Relaxed surfaces of Zr2WSi2 (P4/mbm)

Miller indices refer to the conventional cell with roughly a = 6.7 Å, c = 3.8 Å. A slab's termination, or an adsorbate's site, needn't be the most stable one. Unless it was free, the lattice is the bulk crystal's, which may come from another functional.

A (001) slab (12 Si, 6 W and 12 Zr atoms), relaxed in r2SCAN with the first 16 atoms held:
30
Lattice="6.6989 0 0 0 6.6989 0 0 0 24.485" pbc="T T F"
Si 4.225 0.876 6.173
Si 0.876 2.474 6.173
Si 5.823 4.225 6.173
Si 2.474 5.823 6.173
W 0 0 6.566
W 3.349 3.349 6.566
Zr 2.177 1.173 8.136
Zr 5.526 2.177 8.136
Zr 1.173 4.522 8.136
Zr 4.522 5.526 8.136
W 0 0 10.044
Si 4.207 0.857 10.044
Si 0.857 2.492 10.044
W 3.349 3.349 10.044
Si 5.842 4.207 10.044
Si 2.492 5.842 10.044
Zr 2.183 1.167 11.943
Zr 5.532 2.183 11.943
Zr 1.167 4.516 11.943
Zr 4.516 5.532 11.943
W 0 0 13.843
Si 4.201 0.852 13.84
Si 0.852 2.498 13.84
W 3.349 3.349 13.843
Si 5.847 4.201 13.84
Si 2.498 5.847 13.84
Zr 2.189 1.161 15.641
Zr 5.538 2.189 15.641
Zr 1.161 4.51 15.641
Zr 4.51 5.538 15.641

A (001) slab with S added as an adsorbate (1 S, 12 Si, 6 W and 12 Zr atoms), relaxed in r2SCAN with the first 16 atoms held:
31
Lattice="6.6989 0 0 0 6.6989 0 0 0 24.485" pbc="T T F"
Si 4.225 0.876 6.173
Si 0.876 2.474 6.173
Si 5.823 4.225 6.173
Si 2.474 5.823 6.173
W 0 0 6.566
W 3.349 3.349 6.566
Zr 2.177 1.173 8.136
Zr 5.526 2.177 8.136
Zr 1.173 4.522 8.136
Zr 4.522 5.526 8.136
W 0 0 10.044
Si 4.207 0.857 10.044
Si 0.857 2.492 10.044
W 3.349 3.349 10.044
Si 5.842 4.207 10.044
Si 2.492 5.842 10.044
Zr 2.182 1.164 11.941
Zr 5.535 2.182 11.94
Zr 1.164 4.517 11.941
Zr 4.517 5.536 11.941
W 0 0.001 13.843
Si 4.193 0.86 13.836
Si 0.859 2.507 13.836
W 3.35 3.35 13.834
Si 5.84 4.194 13.837
Si 2.505 5.84 13.836
Zr 2.19 1.174 15.646
Zr 5.524 2.191 15.648
Zr 1.174 4.51 15.647
Zr 4.508 5.525 15.648
S 0 0.001 16.456

A (001) slab with S added as an adsorbate (1 S, 12 Si, 6 W and 12 Zr atoms), relaxed in r2SCAN with the first 16 atoms held:
31
Lattice="6.6989 0 0 0 6.6989 0 0 0 24.485" pbc="T T F"
Si 4.225 0.876 6.173
Si 0.876 2.474 6.173
Si 5.823 4.225 6.173
Si 2.474 5.823 6.173
W 0 0 6.566
W 3.349 3.349 6.566
Zr 2.177 1.173 8.136
Zr 5.526 2.177 8.136
Zr 1.173 4.522 8.136
Zr 4.522 5.526 8.136
W 0 0 10.044
Si 4.207 0.857 10.044
Si 0.857 2.492 10.044
W 3.349 3.349 10.044
Si 5.842 4.207 10.044
Si 2.492 5.842 10.044
Zr 2.188 1.169 11.943
Zr 5.529 2.179 11.949
Zr 1.163 4.512 11.928
Zr 4.519 5.537 11.943
Si 0.869 2.509 13.827
Si 5.858 4.219 13.826
Si 2.487 5.836 13.806
W 6.696 0.015 13.853
Si 4.189 0.839 13.89
W 3.365 3.347 13.853
Zr 5.578 2.228 15.622
Zr 2.087 1.108 15.684
Zr 1.167 4.518 15.696
Zr 4.459 5.437 15.683
S 2.602 5.95 17.373
